Relaxed structures from a DFT study of B substituting for Si at the Σ11 (113)[1-10] symmetric tilt grain boundary in fluorite CoSi2

They can include metastable forms and reference structures, such as a clean host or a free molecule. Learned potentials proposed many of the starting structures, and made any amorphous part.

A slab (60 Co and 120 Si atoms), relaxed in r2SCAN with the first 26 atoms held:
180
Lattice="9.3966 6.233 0 -5.638 6.233 0 0 0 36.9" pbc="T T F"
Si 1.898 6.158 16.86
Si 3.777 12.391 16.86
Si -1.894 6.297 16.988
Si 5.623 6.297 16.988
Co -0.006 2.196 17.152
Co 1.874 8.429 17.152
Si -3.769 4.502 17.34
Si 3.748 4.502 17.34
Si -0.004 4.662 17.339
Si 1.875 10.895 17.339
Co -3.834 6.801 18.39
Co 3.683 6.801 18.39
Co 0.057 6.857 18.439
Co 7.574 6.857 18.439
Si -1.757 2.994 18.504
Si 1.75 2.966 18.503
Si 0.123 9.226 18.504
Si 3.63 9.199 18.503
Si -3.775 4.689 19.567
Si 3.742 4.689 19.567
Si 0.009 4.753 19.599
Si 1.889 10.986 19.599
Si -1.894 6.41 19.857
Si 5.624 6.41 19.857
Si 0.006 0.122 19.954
Si 1.886 6.355 19.954
Si -0.105 3.682 6.528
Si 1.772 9.915 6.527
Co -0.195 6.069 6.888
Co 7.321 6.07 6.887
Si 1.552 1.968 7.248
Si -1.771 2.086 7.205
Si 3.431 8.203 7.247
Si 0.109 8.318 7.207
Si -0.06 0.333 7.931
Si -2.133 6.002 7.943
Si 5.383 6.001 7.943
Si 1.821 6.567 7.933
Co -1.982 8.253 8.195
Co 5.535 8.252 8.194
Si -3.75 4.348 8.639
Si 3.768 4.348 8.641
Si 0.053 4.876 8.675
Si 1.93 11.111 8.674
Co -0.13 2.674 8.76
Co 1.75 8.91 8.761
Si -2.153 2.643 9.647
Si 1.972 2.78 9.6
Si -0.273 8.877 9.648
Si 3.853 9.011 9.6
Co 1.965 5.114 9.825
Co 3.842 11.345 9.824
Co -1.826 4.862 9.959
Co 5.691 4.863 9.959
Si -1.92 7.172 10.326
Si 5.597 7.172 10.326
Si -0.019 1.095 10.424
Si 1.861 7.329 10.424
Si -3.721 5.567 11.147
Si 0.041 5.567 11.139
Si 3.797 5.567 11.148
Si 7.558 5.567 11.14
Co 1.902 1.617 11.572
Co -0.071 7.779 11.626
Co 3.782 7.85 11.573
Co 7.447 7.778 11.626
Si 1.91 3.922 11.917
Si 3.789 10.155 11.917
Si -1.895 3.832 12.014
Si 5.622 3.832 12.014
Si -0.017 2.143 12.796
Si -1.902 8.405 12.841
Si 1.863 8.376 12.796
Si 5.616 8.405 12.841
Co 0.016 4.446 13.104
Co 1.895 10.68 13.105
Co -3.762 4.472 13.165
Co 3.755 4.471 13.165
Si -3.765 6.73 13.6
Si -0.001 6.698 13.633
Si 3.752 6.73 13.601
Si 7.516 6.698 13.633
Si -1.869 5.024 14.345
Si 1.873 5.026 14.342
Si 5.648 5.024 14.345
Si 3.753 11.259 14.342
Co -0.006 1.045 14.872
Co -1.882 7.264 14.884
Co 1.873 7.278 14.872
Co 5.636 7.264 14.885
Si 3.759 3.322 15.13
Si -0.007 3.353 15.061
Si 1.873 9.586 15.061
Si 5.639 9.555 15.13
Si 1.946 1.595 16.06
Si 3.826 7.828 16.06
Si -0.083 7.851 16.079
Si 7.435 7.851 16.079
Co -1.856 3.93 16.394
Co 1.846 3.879 16.383
Co 5.661 3.93 16.395
Co 3.725 10.112 16.383
Co 1.869 4.015 20.517
Co -1.877 4.078 20.498
Co 5.641 4.079 20.498
Co 3.748 10.248 20.517
Si 1.878 1.737 20.759
Si -0.006 7.999 20.758
Si 3.758 7.97 20.759
Si 7.511 7.999 20.758
Si -0.013 3.453 21.745
Si 3.764 3.459 21.744
Si 1.866 9.686 21.745
Si 5.644 9.692 21.744
Co -1.882 7.415 21.93
Co 5.636 7.415 21.93
Co -0.004 1.18 21.95
Co 1.875 7.413 21.95
Si -1.888 5.171 22.52
Si 1.876 5.164 22.509
Si 5.629 5.171 22.52
Si 3.756 11.397 22.509
Si -3.758 6.849 23.203
Si 3.76 6.849 23.203
Si -0.007 6.861 23.22
Si 7.51 6.861 23.22
Co -3.765 4.594 23.724
Co -0.002 4.602 23.704
Co 3.752 4.594 23.724
Co 1.877 10.835 23.703
Si -0.01 2.302 24.013
Si -1.892 8.521 24.029
Si 1.869 8.535 24.013
Si 5.626 8.521 24.029
Si -1.875 4.028 24.89
Si 1.868 4.009 24.886
Si 5.642 4.028 24.89
Si 3.748 10.242 24.886
Co 1.843 1.705 25.224
Co 3.723 7.938 25.224
Co 0.011 7.976 25.238
Co 7.528 7.976 25.238
Si -3.77 5.705 25.711
Si 0.032 5.728 25.675
Si 3.747 5.705 25.711
Si 7.55 5.728 25.675
Si -1.887 7.407 26.418
Si 5.631 7.407 26.418
Si -0.025 1.166 26.504
Si 1.855 7.399 26.504
Co 1.842 5.125 26.945
Co -1.816 5.177 26.905
Co 5.702 5.177 26.905
Co 3.721 11.358 26.945
Si 1.806 2.823 27.176
Si -1.876 2.875 27.232
Si 0.003 9.108 27.232
Si 3.686 9.056 27.176
Si -3.681 4.614 28.015
Si 3.836 4.614 28.015
Si -0.068 4.549 28.166
Si 1.812 10.782 28.166
Co -1.945 8.6 28.336
Co 5.572 8.6 28.336
Co -0.044 2.296 28.575
Co 1.836 8.529 28.575
Si 0.013 0.059 28.932
Si -1.863 6.332 28.939
Si 1.893 6.292 28.932
Si 5.655 6.332 28.939
Co 1.911 3.969 29.23
Co 3.79 10.202 29.23
Si -0.125 8.045 29.567
Si 7.393 8.045 29.567
Si 1.912 1.697 29.657
Si 3.791 7.93 29.657
Co -3.76 5.688 29.97
Co 3.757 5.688 29.97
Si 3.92 3.503 30.416
Si 5.8 9.736 30.416

A slab (1 B, 60 Co and 119 Si atoms), relaxed in r2SCAN with the first 26 atoms held:
180
Lattice="9.3966 6.233 0 -5.638 6.233 0 0 0 36.9" pbc="T T F"
Si 1.898 6.158 16.86
Si 3.777 12.391 16.86
Si -1.894 6.297 16.988
Si 5.623 6.297 16.988
Co -0.006 2.196 17.152
Co 1.874 8.429 17.152
Si -3.769 4.502 17.34
Si 3.748 4.502 17.34
Si -0.004 4.662 17.339
Si 1.875 10.895 17.339
Co -3.834 6.801 18.39
Co 3.683 6.801 18.39
Co 0.057 6.857 18.439
Co 7.574 6.857 18.439
Si -1.757 2.994 18.504
Si 1.75 2.966 18.503
Si 0.123 9.226 18.504
Si 3.63 9.199 18.503
Si -3.775 4.689 19.567
Si 3.742 4.689 19.567
Si 0.009 4.753 19.599
Si 1.889 10.986 19.599
Si -1.894 6.41 19.857
Si 5.624 6.41 19.857
Si 0.006 0.122 19.954
Si 1.886 6.355 19.954
Si -0.044 3.745 6.577
Si 1.848 10.099 6.775
Co 7.35 6.127 6.994
Co -0.146 6.175 7.004
Si -1.729 2.146 7.21
Si 1.592 1.958 7.291
Si 3.438 8.306 7.329
Si 0.209 8.433 7.307
Si -0.064 0.319 7.952
Si -2.128 6.034 7.963
Si 5.451 6.002 8.006
Si 1.88 6.619 7.983
Co -1.9 8.285 8.233
Co 5.582 8.259 8.215
Si -3.749 4.372 8.635
Si 3.801 4.376 8.67
Si 0.071 4.887 8.733
B 7.431 5.045 8.664
Co -0.089 2.671 8.784
Co 1.841 9.304 8.942
Si 2.017 2.824 9.597
Si 3.935 8.955 9.647
Si -2.125 2.659 9.655
Si -0.215 8.905 9.7
Co 3.701 11.231 9.727
Co 2.005 5.176 9.836
Co 5.757 4.876 9.945
Co -1.84 4.885 9.977
Si -0.031 1.026 10.402
Si -1.917 7.185 10.35
Si 5.636 7.168 10.355
Si 1.876 7.382 10.453
Si 7.571 5.543 11.096
Si -3.794 5.551 11.084
Si 0.052 5.575 11.157
Si 3.847 5.556 11.161
Co 1.876 1.614 11.542
Co -0.06 7.785 11.631
Co 3.802 7.834 11.593
Co 7.474 7.767 11.626
Si 1.913 3.927 11.918
Si 3.773 10.14 11.927
Si -1.892 3.83 12.011
Si 5.623 3.845 12.022
Si -0.011 2.141 12.799
Si -1.912 8.396 12.83
Si 1.876 8.382 12.812
Si 5.638 8.399 12.843
Co 0.018 4.441 13.107
Co -3.771 4.479 13.136
Co 1.894 10.691 13.105
Co 3.754 4.462 13.171
Si -3.768 6.733 13.588
Si -0.002 6.695 13.634
Si 3.756 6.721 13.616
Si 7.521 6.701 13.64
Si -1.874 5.024 14.337
Si 1.874 5.023 14.349
Si 3.755 11.263 14.343
Si 5.648 5.028 14.353
Co 0.001 1.045 14.875
Co -1.885 7.263 14.879
Co 1.871 7.278 14.874
Co 5.638 7.271 14.888
Si 3.758 3.318 15.132
Si -0.006 3.352 15.062
Si 1.873 9.589 15.063
Si 5.638 9.565 15.12
Si 1.946 1.593 16.058
Si 3.825 7.829 16.06
Si -0.086 7.85 16.077
Si 7.438 7.853 16.077
Co -1.857 3.933 16.39
Co 1.846 3.877 16.387
Co 5.661 3.928 16.396
Co 3.725 10.113 16.381
Co 1.869 4.015 20.517
Co -1.877 4.078 20.498
Co 5.641 4.078 20.498
Co 3.749 10.248 20.517
Si 1.878 1.737 20.758
Si -0.006 7.999 20.758
Si 3.758 7.97 20.758
Si 7.512 7.999 20.758
Si -0.013 3.453 21.745
Si 3.764 3.459 21.744
Si 1.867 9.686 21.745
Si 5.644 9.692 21.744
Co -1.882 7.415 21.93
Co 1.876 7.413 21.95
Co 5.636 7.415 21.93
Co -0.004 1.18 21.95
Si -1.888 5.171 22.52
Si 1.877 5.163 22.509
Si 5.629 5.171 22.52
Si 3.756 11.396 22.509
Si -3.758 6.848 23.203
Si 3.76 6.849 23.203
Si -0.007 6.861 23.22
Si 7.51 6.861 23.22
Co -3.765 4.593 23.724
Co -0.002 4.601 23.704
Co 3.752 4.593 23.724
Co 1.877 10.834 23.703
Si -0.01 2.302 24.013
Si -1.891 8.521 24.029
Si 1.869 8.535 24.013
Si 5.626 8.521 24.029
Si -1.875 4.027 24.89
Si 1.869 4.009 24.886
Si 5.643 4.027 24.89
Si 3.748 10.242 24.886
Co 1.843 1.704 25.224
Co 3.723 7.937 25.224
Co 0.011 7.976 25.238
Co 7.529 7.976 25.238
Si -3.77 5.705 25.711
Si 0.033 5.728 25.675
Si 3.747 5.705 25.711
Si 7.55 5.728 25.675
Si -1.886 7.407 26.418
Si 5.631 7.407 26.418
Si -0.024 1.166 26.504
Si 1.855 7.399 26.504
Co 1.842 5.125 26.945
Co -1.815 5.176 26.905
Co 5.702 5.176 26.905
Co 3.721 11.358 26.945
Si 1.807 2.823 27.176
Si -1.876 2.874 27.232
Si 0.004 9.108 27.232
Si 3.686 9.056 27.176
Si -3.681 4.613 28.015
Si 3.836 4.613 28.015
Si -0.067 4.549 28.166
Si 1.812 10.782 28.166
Co -1.945 8.599 28.336
Co 5.572 8.599 28.336
Co -0.044 2.296 28.575
Co 1.836 8.529 28.575
Si 0.014 0.059 28.932
Si -1.862 6.332 28.939
Si 1.893 6.292 28.932
Si 5.655 6.332 28.938
Co 1.911 3.969 29.23
Co 3.791 10.202 29.23
Si -0.125 8.046 29.568
Si 7.392 8.046 29.568
Si 1.912 1.697 29.656
Si 3.792 7.93 29.656
Co -3.759 5.688 29.97
Co 3.758 5.688 29.97
Si 3.92 3.502 30.416
Si 5.799 9.735 30.416
